Relaxed structures: amorphous Zn44Si29In27 oxide

A learned potential made each cell by melting and quenching, and DFT then relaxed it at 0 K.

A cell of the glass, with its volume free (In12O60Si12Zn18), relaxed in r2SCAN+rVV10:
102
Lattice="10.7562 0 0 0 10.7562 0 0 0 10.7562" pbc="T T T"
O 2.888 0.015 0.232
O 6.713 3.914 0.248
O 6.192 7.054 0.168
O 6.092 9.888 0.443
O 1.411 6.034 0.468
O 0.097 9.066 0.738
Si 1.298 4.412 0.849
O 8.311 8.461 0.81
Si 6.727 8.407 0.934
Si 6.752 0.558 1.105
O 0.693 1.53 1.17
Zn 4.468 6.663 1.419
O 3.397 8.281 1.357
In 4.725 3.388 1.468
O 10.594 4.263 1.457
Zn 1.449 7.94 1.536
O 5.483 1.362 1.692
O 2.531 4.039 1.843
O 8.456 5.761 1.775
In 3.926 10.346 1.97
O 7.928 0.151 2.102
Zn 9.528 9.481 2.137
O 5.166 5.182 2.43
O 6.13 8.166 2.434
Si 9.382 4.587 2.467
O 8.501 3.252 2.633
Si 0.877 1.256 2.755
O 2.381 0.677 2.954
O 10.402 0.27 3.247
In 7.358 6.787 3.372
O 1.135 8.031 3.48
In 8.703 1.487 3.581
O 8.984 8.208 3.593
O 0.796 2.532 3.83
O 4.059 2.874 3.77
Zn 2.295 3.817 3.813
O 10.077 5.225 3.83
O 4.792 10.423 3.816
In 5.601 4.144 4.322
O 7.375 5.107 4.484
O 3.455 7.533 4.625
In 3.471 0.997 4.757
In 10.304 7.125 4.779
Si 2.044 8.477 4.763
Zn 5.318 8.934 4.797
Zn 8.036 9.4 4.831
O 7.489 0.412 4.884
O 2.417 9.94 5.195
O 6.827 7.829 5.256
Zn 8.949 4.476 5.368
O 9.072 2.602 5.461
O 2.426 5.145 5.513
Zn 0.202 2.163 5.791
O 4.96 5.562 5.76
Si 3.56 6.328 5.755
O 6.082 3.006 6.014
O 1.137 7.778 5.986
O 2.28 1.954 6.248
O 9.381 6.073 6.442
O 9.13 8.917 6.4
In 7.498 1.697 6.5
O 10.587 0.396 6.654
O 5.127 9.514 6.69
O 3.602 7.244 7.142
In 7.761 7.282 7.15
In 2.225 3.879 7.293
Zn 5.811 4.47 7.255
O 0.17 3.553 7.4
Si 9.543 10.16 7.389
Zn 1.674 0.525 7.482
Si 3.949 8.826 7.535
Zn 1.053 8.365 7.834
O 2.602 9.65 7.838
O 8.192 0.293 7.851
O 4.133 3.494 7.95
Zn 10.357 5.37 8.064
O 6.669 5.807 8.312
O 1.605 5.623 8.405
O 4.876 0.817 8.488
O 10.335 9.436 8.633
In 6.319 10.109 8.645
O 6.465 2.791 8.7
O 7.541 8.514 8.806
Si 4.84 2.368 8.894
O 4.663 8.633 9.023
O 1.016 1.14 9.211
Zn 10.638 2.702 9.234
Zn 5.238 6.736 9.186
O 9.414 6.417 9.385
O 8.89 3.392 9.615
O 1.827 7.861 9.556
Si 2.196 6.301 9.764
Si 7.451 2.839 10.032
Zn 9.471 8.3 9.997
O 3.742 5.987 10.144
O 1.433 3.633 10.201
Zn 3.163 9.102 10.198
O 4.192 2.606 10.368
O 7.387 1.294 10.549
In 7.856 5.657 10.476
Zn 2.336 1.871 10.581
Zn 0.699 10.658 10.684

A cell of the glass, with its volume free (In10O57Si12Zn18), relaxed in r2SCAN+rVV10:
97
Lattice="10.677 0 0 0 10.677 0 0 0 10.677" pbc="T T T"
In 7.588 6.649 0.176
In 3.105 7.517 0.222
O 3.117 0.116 0.503
Zn 0.385 1.848 0.492
Zn 1.642 4.686 0.495
Zn 1.506 9.823 0.542
O 10.452 10.525 0.457
Si 4.711 4.589 0.665
O 3.4 5.582 0.819
O 4.959 8.35 0.816
O 7.874 10.437 0.798
O 10.059 3.609 1.016
Si 6.797 0.881 1.3
O 6.06 5.263 1.307
O 4.33 3.254 1.522
Zn 4.293 10.042 1.821
O 7.56 2.183 2.014
O 2.61 8.6 2.024
O 9.219 5.837 2.083
O 7.311 7.51 2.119
Si 10.252 4.562 2.31
O 1.097 5.135 2.325
Zn 5.393 7.134 2.296
O 0.336 1.49 2.368
O 5.885 0.219 2.502
Zn 6.653 3.828 2.779
Si 8.218 6.615 3.133
O 2.859 1.434 3.312
In 9.163 1.705 3.365
Si 1.356 1.018 3.53
Zn 3.694 3.103 3.467
O 9.826 3.726 3.633
Zn 2.481 5.841 3.635
Si 2.313 8.866 3.569
O 8.604 10.348 3.622
O 4.383 6.368 3.656
O 1.216 10.061 3.671
O 7.361 5.486 3.911
O 9.051 7.643 4.095
O 5.425 3.506 4.244
O 3.74 9.45 4.158
O 1.754 7.566 4.336
Zn 6.645 0.126 4.365
O 2.48 4.194 4.68
Si 8.794 9.169 4.699
O 0.448 1.57 4.829
O 7.753 1.851 4.996
In 5.499 5.519 5.181
In 0.488 3.648 5.386
O 7.406 9.136 5.549
O 5.162 0.507 5.593
O 10.518 5.576 5.601
O 10.111 9.323 5.649
Si 3.898 10.164 5.647
In 0.331 7.472 5.884
O 2.553 0.285 6.022
Zn 5.504 2.418 5.977
Zn 0.596 0.071 6.134
Zn 8.755 5.494 6.409
Si 8.268 2.225 6.504
O 9.15 3.58 6.551
Zn 3.133 4.457 6.589
O 6.939 6.161 6.636
O 3.663 6.328 6.645
O 4.025 8.914 6.677
O 5.047 4.12 6.809
O 9.331 1.071 6.965
O 1.752 3.191 7.119
Si 3.244 7.682 7.426
O 6.968 2.25 7.471
O 9.366 7.279 7.505
O 1.596 7.798 7.5
In 7.403 8.179 7.485
Zn 2.546 1.353 7.658
O 0.834 0.397 8.123
Si 10 0.87 8.443
In 6.137 5.051 8.387
O 6.41 9.728 8.428
O 4.184 1.508 8.498
Zn 6.041 0.897 8.592
Zn 1.035 3.572 8.785
O 3.779 7.751 8.954
In 0.003 7.243 9.108
O 9.03 10.408 9.061
O 6.442 7.082 9.17
O 10.061 2.253 9.312
O 7.911 5.017 9.567
O 0.418 5.22 9.61
Zn 5.414 8.729 9.635
O 4.86 4.172 9.794
Zn 9.322 3.962 9.965
O 1.917 2.873 10.421
O 9.047 8.199 10.432
In 3.858 1.933 10.502
O 1.208 8.049 10.49
Si 9.087 9.834 10.6
O 5.933 1.274 10.666

A cell of the glass, with its volume free (In12O61Si12Zn19), relaxed in r2SCAN+rVV10:
104
Lattice="10.9069 0 0 0 10.9069 0 0 0 10.9069" pbc="T T T"
O 9.979 7.519 0.209
O 2.042 2.561 0.366
Zn 5.727 2.945 0.372
Zn 0.257 1.431 0.537
In 10.884 5.494 0.454
Zn 2.279 9.978 0.525
Zn 3.462 5.209 0.622
Zn 8.212 8.233 0.57
O 6.521 7.333 0.736
O 0.095 10.083 0.775
In 6.941 0.089 0.932
O 9.67 3.708 1.279
O 2.876 0.628 1.72
Si 2.897 2.285 1.74
O 6.981 3.955 1.75
O 8.039 1.59 1.813
O 1.421 6.065 1.904
O 4.467 2.667 1.961
Si 8.363 3.137 2.146
Zn 4.094 7.54 2.112
O 3.216 9.187 2.21
O 4.301 5.563 2.312
O 5.433 10.717 2.282
O 0.084 1.371 2.363
In 6.491 5.828 2.513
O 8.513 6.38 2.486
O 8.615 9.13 2.484
Si 3.88 10.604 2.712
O 2.197 3.184 2.948
In 10.35 10.429 2.987
O 10.689 7.804 3.067
Si 9.045 7.731 3.215
Si 0.795 6.536 3.326
In 0.101 3.052 3.448
O 5.737 7.617 3.364
Zn 5.418 1.694 3.626
O 8.855 3.34 3.702
O 10.867 5.21 3.811
In 3.525 4.487 3.995
O 3.772 0.484 4.124
O 1.141 10.425 4.198
O 1.833 7.061 4.461
O 9.547 0.268 4.774
O 4.998 3.289 4.816
O 6.904 5.066 4.804
In 8.964 5.218 4.787
O 8.777 7.414 4.782
O 6.366 0.509 4.854
Si 5.128 7.597 4.866
O 4.112 8.868 5.045
O 4.295 6.201 5.089
In 2.028 9.044 5.332
O 0.427 2.536 5.465
Zn 0.301 0.456 5.741
O 2.099 4.54 5.712
Si 6.137 3.978 5.806
In 8.033 0.827 5.964
In 4.777 10.768 5.963
O 6.192 7.793 6.089
Zn 2.588 6.309 6.209
Si 0.756 3.859 6.338
Zn 8.085 8.299 6.325
O 7.114 2.839 6.395
O 10.27 4.772 6.397
O 0.308 8.97 6.533
O 2.92 10.415 6.867
O 5.511 4.721 7.129
O 8.113 9.918 7.308
Zn 5.292 6.67 7.377
O 3.448 7.183 7.618
O 9.236 7.382 7.637
O 0.738 0.641 7.68
O 5.701 0.386 7.842
O 8.794 1.471 7.821
Si 10.65 8.182 7.795
O 0.977 3.551 7.932
Si 2.282 0.381 8.1
Zn 10.01 5.628 8.133
Zn 10.53 2.187 8.242
O 0.723 6.938 8.215
O 3.171 1.75 8.289
Zn 6.861 1.992 8.273
Zn 6.792 9.764 8.651
Zn 9.239 10.845 9.032
Zn 5.968 4.645 9.057
O 10.543 9.221 9.142
O 6.081 6.584 9.157
In 2.589 3.395 9.368
In 2.474 7.067 9.375
Zn 4.512 0.257 9.465
O 2.624 10.531 9.539
O 7.115 3.281 9.694
O 9.835 4.812 9.764
O 5.421 9.068 9.785
O 10.022 1.592 10.028
O 4.421 4.084 10.189
Zn 8.922 3.218 10.287
O 1.914 5.221 10.279
Si 5.548 7.552 10.346
O 8.039 9.927 10.431
O 5.73 1.138 10.568
Si 0.023 8.77 10.707
O 1.556 8.254 10.754
O 4.057 7.118 10.905

A cell of the glass, with its volume free (In10O57Si12Zn18), relaxed in r2SCAN+rVV10:
97
Lattice="10.6106 0 0 0 10.6106 0 0 0 10.6106" pbc="T T T"
Zn 10.521 1.309 0.129
O 7.24 3.602 0.09
O 9.156 6.321 0.111
Si 9.407 7.97 0.161
O 8.736 1.058 0.386
Zn 2.649 3.619 0.383
O 5.583 6.747 0.471
O 3.088 5.491 0.557
Zn 7.321 5.48 0.599
O 6.322 9.743 0.629
In 2.2 9.499 0.676
Zn 0.035 5.309 0.914
Si 5.32 0.358 1.061
Zn 7.696 2.232 1.429
O 3.883 10.451 1.433
O 1.18 0.672 1.477
O 8.777 8.454 1.59
In 6.586 8.006 1.743
O 3.015 2.612 2.028
O 6.073 1.294 2.186
O 7.157 5.931 2.459
Zn 2.3 6.397 2.514
O 0.417 6.025 2.577
O 1.993 8.5 2.55
Si 1.973 1.505 2.667
O 8.372 3.561 2.738
O 3.831 5.633 3.207
In 9.553 9.447 3.219
O 8.816 0.713 3.339
Zn 3.999 3.726 3.37
Si 7.313 4.624 3.447
O 6.568 9.119 3.46
O 0.948 2.267 3.631
O 2.714 0.341 3.686
O 5.942 3.851 3.873
Si 2.079 9.413 3.879
In 6.875 0.649 4.056
In 9.521 2.54 4.293
O 8.699 7.843 4.33
O 0.577 9.805 4.397
In 10.043 6.09 4.463
O 8.096 5.134 4.787
Si 7.17 8.311 4.766
Zn 4.634 6.011 4.862
O 10.541 4.236 5.142
O 2.894 8.667 5.06
O 3.48 2.931 5.178
O 6.127 7.194 5.212
O 5.362 0.754 5.4
Zn 3.503 0.961 5.526
O 7.721 2.14 5.488
O 0.675 7.276 5.567
In 1.509 3.173 5.821
O 7.425 9.554 5.793
O 3.016 6.098 5.936
In 5.776 2.864 6.031
Si 2.187 7.476 6.037
O 10.412 1.734 6.108
Zn 7.046 5.742 6.288
Zn 0.496 10.551 6.263
O 5.353 4.832 6.494
O 2.187 0.936 6.978
Zn 6.042 10.571 7.163
O 8.056 7.001 7.331
In 8.917 2.087 7.521
Zn 3.639 5.14 7.538
O 2.392 8.067 7.526
In 8.553 9.017 7.513
O 10.516 9.358 7.567
O 4.858 1.544 7.694
O 1.914 4.066 7.783
O 7.134 3.116 7.948
O 7.84 0.342 8.108
O 9.784 3.946 8.225
O 5.607 8.968 8.161
Zn 8.987 5.816 8.548
Zn 6.195 7.192 8.5
Si 1.948 0.999 8.609
Zn 0.836 8.039 8.637
Zn 3.779 8.852 8.609
Si 0.638 4.492 8.726
O 0.389 6.107 8.717
O 0.436 1.444 8.928
O 4.375 6.299 8.861
O 7.023 5.497 9.11
Si 4.563 2.077 9.164
Si 6.622 3.92 9.235
O 4.983 3.653 9.318
O 2.402 10.206 9.274
O 2.941 2.105 9.445
O 8.405 8.565 9.64
Zn 7.684 10.444 10.005
O 5.353 1.256 10.29
O 0.812 4.012 10.333
Si 4.063 6.564 10.44
O 3.337 8.008 10.426
O 0.34 8.43 10.571

A cell of the glass, with its volume free (In12O60Si12Zn18), relaxed in r2SCAN+rVV10:
102
Lattice="10.9058 0 0 0 10.9058 0 0 0 10.9058" pbc="T T T"
Zn 2.267 7.277 0.058
O 3.74 2.94 0.203
Zn 9.77 7.141 0.164
Si 5.446 9.765 0.204
O 7.099 2.785 0.295
O 9.879 0.209 0.359
O 6.653 6.43 0.44
In 0.071 4.293 0.5
Zn 7.613 4.665 0.51
O 3.936 6.138 0.45
O 6.917 10.348 0.691
O 4.498 0.052 0.774
Si 5.24 6.82 1.139
O 5.037 8.447 1.098
O 2.161 1.268 1.364
In 5.99 1.587 1.531
Zn 8.209 9.086 1.509
In 2.629 10.061 1.652
O 9.29 4.676 1.751
Si 10.172 0.268 1.941
O 1.555 4.398 1.883
O 9.477 7.689 2.014
O 1.887 7.862 2.009
In 3.328 3.445 2.346
O 10.516 1.801 2.372
O 5.368 3.418 2.457
O 0.594 10.331 2.498
O 5.408 6.38 2.695
Zn 1.871 6.044 2.828
O 8.99 10.397 2.782
O 7.688 1.969 3.084
In 0.246 8.423 3.308
O 5.603 0.591 3.424
In 9.31 3.211 3.356
In 9.097 6.28 3.52
Zn 1.089 1.53 3.672
O 3.182 10.078 3.662
Zn 6.329 4.18 3.941
O 3.377 5.06 3.886
O 2.761 2.373 4.033
O 0.315 6.367 4.017
Si 4.552 6.196 4.083
O 3.67 7.515 4.225
Si 6.803 1.292 4.258
O 8.155 4.687 4.294
Zn 3.896 0.796 4.451
O 9.185 8.029 4.712
Zn 8.776 9.906 4.721
O 10.696 2.907 4.85
Si 3.201 8.932 4.822
O 5.679 5.732 5.13
O 6.204 2.537 5.159
O 1.585 8.695 5.2
O 7.587 0.37 5.301
O 0.689 0.599 5.53
Zn 2.947 3.781 5.642
Zn 0.895 6.722 5.841
O 4.279 9.306 5.935
O 4.09 1.265 6.243
Si 0.274 2.078 6.162
Si 5.252 2.288 6.545
O 2.367 5.707 6.536
O 9.319 9.915 6.689
O 1.585 2.845 6.755
O 4.706 3.805 6.772
Zn 8.845 7.965 6.781
In 0.522 9.798 6.835
Zn 8.333 0.711 7.103
In 6.212 5.375 7.248
O 10.795 7.712 7.211
O 10.093 1.872 7.351
O 6.302 1.691 7.611
O 7.345 7.145 7.622
O 8.137 4.127 7.773
O 4.566 6.699 7.781
In 4.371 8.808 7.889
O 2.512 9.745 7.933
Si 3.072 6.051 7.97
O 10.756 4.944 8.164
Zn 1.412 3.723 8.409
Si 9.302 4.591 8.79
Zn 0.422 6.756 8.761
O 2.334 7.214 8.842
O 2.982 4.702 8.866
O 0.434 10.62 8.921
O 8.303 0.909 9.055
In 7.065 2.735 9.159
O 6.039 4.598 9.271
Si 1.994 10.343 9.338
In 10.305 1.444 9.493
Zn 7.327 7.134 9.546
O 5.475 9.357 9.538
O 2.755 0.846 9.646
O 9.573 3.393 9.928
O 8.79 5.737 9.867
Zn 8.316 10.281 10.07
O 1.157 2.731 10.221
Zn 4.391 4.542 10.187
O 8.521 8.465 10.428
O 2.217 9.355 10.615
O 0.519 6.281 10.691
Si 2.505 1.921 10.833

A cell of the glass, with its volume free (In12O61Si12Zn19), relaxed in r2SCAN+rVV10:
104
Lattice="10.9072 0 0 0 10.9072 0 0 0 10.9072" pbc="T T T"
O 10.735 3.048 0.103
In 7.139 9.995 0.231
Zn 1.12 8.943 0.337
O 7.859 1.224 0.438
Si 6.904 2.557 0.398
Si 4.23 9.823 0.424
O 3.042 1.92 0.504
O 9.805 5.733 0.5
O 5.271 8.576 0.578
O 9.05 9.25 0.689
O 3.123 6.659 0.762
O 7.752 3.837 0.931
Si 2.478 5.202 0.917
O 0.469 10.845 0.942
O 5.632 2.387 1.422
Zn 9.511 7.438 1.375
Si 4.059 2.651 1.544
O 3.703 4.258 1.56
O 5.914 6.073 1.813
In 10.476 3.979 1.915
O 0.364 8.237 1.909
O 3.701 10.301 1.908
O 1.301 5.233 2.036
In 2.047 0.695 2.058
O 6.74 9.871 2.321
Zn 10.235 9.874 2.437
Zn 7.481 5.01 2.554
Zn 6.645 7.906 2.55
O 8.304 6.931 2.805
O 9.547 0.904 2.913
O 0.835 2.435 2.898
O 3.623 2.035 3.007
Zn 1.174 6.988 3.031
Zn 4.57 5.914 3.155
Zn 4.855 10.107 3.417
O 9.259 4.34 3.474
O 5.072 7.941 3.736
O 0.947 0.067 3.843
In 7.747 0.052 3.771
Si 10.848 1.375 3.798
O 2.858 6.737 4.097
O 9.2 9.447 4.258
O 7.32 1.962 4.474
In 3.028 3.24 4.526
O 7.148 5.104 4.615
O 0.095 6.838 4.631
O 3.037 9.412 4.609
O 4.635 4.654 4.725
In 9.004 6.335 4.713
Si 3.775 7.998 4.697
O 5.94 10.556 4.866
O 10.503 1.96 5.243
In 8.767 3.148 5.238
Zn 1.493 5.96 5.482
Zn 1.467 10.031 5.542
O 1.711 4.105 5.701
Si 5.976 4.782 5.687
In 5.9 1.391 5.91
O 3.843 1.872 5.922
Si 9.276 9.146 5.87
O 4.245 7.644 6.206
O 9.397 4.857 6.26
O 8.445 7.777 6.259
O 10.827 9.111 6.408
O 6.224 3.403 6.569
O 8.534 10.413 6.579
O 1.627 0.754 6.819
O 6.057 5.795 6.944
Si 3.013 1.524 7.277
O 8.943 2.01 7.302
Zn 0.012 1.902 7.372
O 2.298 6.308 7.42
Zn 2.028 4.42 7.649
Si 3.392 7.548 7.588
O 2.345 8.798 7.575
Si 8.273 0.608 7.757
O 6.647 0.759 7.788
Si 9.803 4.849 7.817
Zn 0.502 7.777 7.774
In 6.648 7.378 8.049
O 0.16 3.822 8.111
O 3.773 0.45 8.222
O 2.829 2.822 8.245
Zn 6.637 4.133 8.405
O 10.42 6.247 8.416
O 8.552 4.457 8.757
O 4.494 7.46 8.765
In 1.84 10.378 8.833
O 8.93 0.098 9.159
O 0.673 1.149 9.247
Zn 5.31 1.167 9.167
O 7.503 8.671 9.336
O 0.336 8.892 9.439
Zn 9.364 9.038 9.563
O 6.519 5.85 9.672
O 6.216 2.795 9.825
Zn 1.741 2.609 10.053
Zn 0.101 5.023 10.066
O 1.99 4.618 10.383
Zn 8.15 5.273 10.529
O 2.851 9.572 10.516
In 9.984 1.111 10.733
O 5.266 10.901 10.67
In 5.015 6.651 10.822
